Relaxed surfaces of V3Al2SiO8 (Amm2)

Miller indices refer to the conventional cell with roughly a = 5.7 Å, b = 11.7 Å, c = 16.4 Å. A slab's termination, or an adsorbate's site, needn't be the most stable one. Unless it was free, the lattice is the bulk crystal's, which may come from another functional.

A (100) slab (16 Al, 64 O, 8 Si and 24 V atoms, net moment 2.1 μB), relaxed in r2SCAN+U with the first 44 atoms held:
112
Lattice="10.1052 0 0 -3.239 9.5721 0 0 0 25.8547" pbc="T T F"
V 2.533 0.022 11.468
Si 9.29 0.585 11.508
O 5.831 1.03 11.503
O 0.714 1.14 11.518
Al 4.193 2.454 11.505
O 2.671 3.61 11.509
O 7.76 3.719 11.503
Si -0.794 4.271 11.502
Al 5.885 4.814 11.505
Al 2.589 5.392 11.507
O -0.769 5.895 11.498
O 4.303 5.885 11.509
V 7.658 7.165 11.468
O 1.036 8.411 11.498
O 6.015 8.53 11.518
Si 2.566 8.955 11.502
O 8.522 1.135 12.844
O 5.061 3.619 12.816
O 3.468 1.335 12.857
V 1.653 2.42 12.899
V 6.816 2.359 12.871
O 0.026 3.777 12.872
O 6.713 5.859 12.857
V 5.104 7.231 12.899
O 3.297 8.337 12.872
O 1.742 5.999 13.034
V 0.02 7.234 12.956
O -1.675 8.45 12.996
Al 4.262 0.658 14.329
O 0.861 1.067 14.343
O 5.92 1.213 14.338
V -0.78 2.411 14.342
O 7.614 3.575 14.338
Al 4.185 4.247 14.349
Al 0.877 4.854 14.349
Al 7.609 5.324 14.329
O -0.761 5.863 14.34
Al 2.549 7.185 14.349
O 1.069 8.414 14.34
O 6.131 8.414 14.343
Si -2.45 9.006 14.321
V 4.332 9.538 14.342
O 2.432 3.741 14.357
O 4.102 6.069 14.357
V -0.103 7.322 7.304
O -1.66 8.439 7.26
O 1.594 6.105 7.577
O 5.938 1.21 8.475
O 7.624 3.56 8.475
Si -2.463 9.015 8.533
V 7.664 0.07 8.573
O 0.824 1.071 8.593
V 9.257 2.29 8.573
O -0.713 5.808 8.59
O 1.136 8.386 8.59
O 6.116 8.448 8.593
O 2.399 3.756 8.702
O 4.078 6.096 8.702
Al 0.989 4.914 8.784
Al 2.528 7.06 8.784
Al 4.513 0.498 8.986
Al 7.841 5.138 8.986
Al 3.949 4.416 9.063
O -1.683 8.456 9.932
V 1.624 2.338 10.031
V 6.833 2.347 9.961
V -0.011 7.257 10.05
V 5.172 7.285 10.031
O 3.506 1.348 10.11
O 0.012 3.795 10.107
O 6.713 5.819 10.11
O 1.714 6.019 10.111
O 3.276 8.344 10.107
O 8.52 1.137 10.166
O 5.071 3.611 10.196
O 1.747 5.996 15.632
O -1.677 8.452 15.658
O 3.43 1.292 15.777
V 1.644 2.368 15.838
V 6.808 2.365 15.811
O 5.018 3.649 15.794
O 0.03 3.785 15.763
O 6.742 5.909 15.777
V 0.015 7.238 15.823
V 5.15 7.255 15.838
O 3.291 8.33 15.763
O 8.553 1.113 15.886
Al 2.818 5.227 16.805
O -0.836 5.912 17.142
O 0.998 8.468 17.142
V 2.584 0.017 17.185
O 5.794 1.068 17.187
O 2.654 3.585 17.246
O 7.712 3.742 17.187
Si -0.806 4.299 17.196
O 4.321 5.909 17.246
V 7.679 7.119 17.185
Si 2.536 8.957 17.196
Si 9.292 0.583 17.287
O 0.76 1.088 17.255
Al 4.253 2.374 17.295
Al 5.981 4.782 17.295
O 6.079 8.504 17.255
O 5.326 3.428 18.286
O 3.2 1.342 18.374
O 6.621 6.111 18.374
V 7.008 2.222 18.499
O -0.026 3.763 18.463
O 3.293 8.391 18.463
O 8.616 1.068 18.633
V 1.482 2.51 18.571
V 4.964 7.363 18.571

A (100) slab (16 Al, 64 O, 8 Si and 24 V atoms, net moment 2.8 μB), relaxed in r2SCAN+U with the first 56 atoms held:
112
Lattice="10.1052 0 0 -3.239 9.5721 0 0 0 24.6244" pbc="T T F"
V 2.533 0.022 10.103
Si 9.29 0.585 10.143
O 5.831 1.03 10.138
Al 4.193 2.454 10.14
O 2.671 3.61 10.144
O 7.76 3.719 10.138
Si -0.794 4.271 10.136
Al 5.885 4.814 10.14
Al 2.589 5.392 10.142
O -0.769 5.895 10.133
O 4.303 5.885 10.144
V 7.658 7.165 10.103
O 1.036 8.411 10.133
Si 2.566 8.955 10.136
O 0.714 1.14 10.153
O 6.015 8.53 10.153
O 8.522 1.135 11.478
O 3.468 1.335 11.492
V 1.653 2.42 11.534
V 6.816 2.359 11.505
O 5.061 3.619 11.451
O 0.026 3.777 11.507
O 6.713 5.859 11.492
V 5.104 7.231 11.534
O 3.297 8.337 11.507
V 0.02 7.234 11.591
O -1.675 8.45 11.631
O 1.742 5.999 11.668
Al 4.262 0.658 12.964
O 0.861 1.067 12.977
O 5.92 1.213 12.973
V -0.78 2.411 12.977
O 7.614 3.575 12.973
O 2.432 3.741 12.992
Al 4.185 4.247 12.984
Al 0.877 4.854 12.984
Al 7.609 5.324 12.964
O -0.761 5.863 12.974
O 4.102 6.069 12.992
Al 2.549 7.185 12.984
O 1.069 8.414 12.974
O 6.131 8.414 12.977
Si -2.45 9.006 12.956
V 4.332 9.538 12.977
O 1.73 6.008 14.293
O -1.682 8.455 14.286
O 3.487 1.349 14.435
V 6.809 2.365 14.446
O 6.706 5.836 14.435
V 0.009 7.242 14.355
O 8.518 1.139 14.478
V 1.662 2.387 14.452
O 5.054 3.623 14.517
O 0.029 3.77 14.455
V 5.138 7.233 14.452
O 3.304 8.336 14.455
O 5.966 1.137 7.128
O 7.701 3.556 7.128
V 7.691 0.064 7.188
O 0.867 1.057 7.197
V 9.271 2.267 7.188
O -0.574 5.735 7.21
O 1.25 8.278 7.21
O 6.143 8.412 7.197
Si -2.451 9.007 7.199
O 2.296 3.877 7.258
Al 4.062 4.335 7.312
O 3.93 6.154 7.258
Al 4.491 0.439 7.519
Al 7.89 5.177 7.519
Al 0.856 4.775 7.673
Al 2.618 7.231 7.673
V 6.814 2.361 8.582
V -0.017 7.261 8.62
O -1.684 8.457 8.583
O 3.519 1.289 8.705
V 1.673 2.314 8.654
O 6.774 5.826 8.705
O 1.693 6.034 8.702
V 5.211 7.245 8.654
O 8.535 1.126 8.785
O 5.057 3.621 8.849
O 0.021 3.688 8.824
O 3.38 8.37 8.824
O 5.787 1.085 15.815
O 2.665 3.601 15.817
O 7.694 3.743 15.815
Al 2.619 5.37 15.811
O -0.801 5.914 15.843
O 4.309 5.894 15.817
O 1.007 8.436 15.843
V 2.538 0.066 15.922
Si 9.265 0.603 15.896
O 0.727 1.136 15.897
Al 4.21 2.464 15.884
Si -0.825 4.252 15.854
Al 5.881 4.794 15.884
V 7.617 7.147 15.922
O 6.024 8.519 15.897
Si 2.575 8.991 15.854
O 3.189 1.416 17.009
O 5.331 3.425 16.959
O 6.547 6.098 17.009
O -1.302 8.183 17.005
V 6.957 2.258 17.093
O 8.528 1.131 17.195
V 1.493 2.614 17.189
O -0.141 3.724 17.172
O 1.838 5.93 17.236
V 0.36 6.991 17.194
V 4.869 7.32 17.189
O 3.294 8.512 17.172
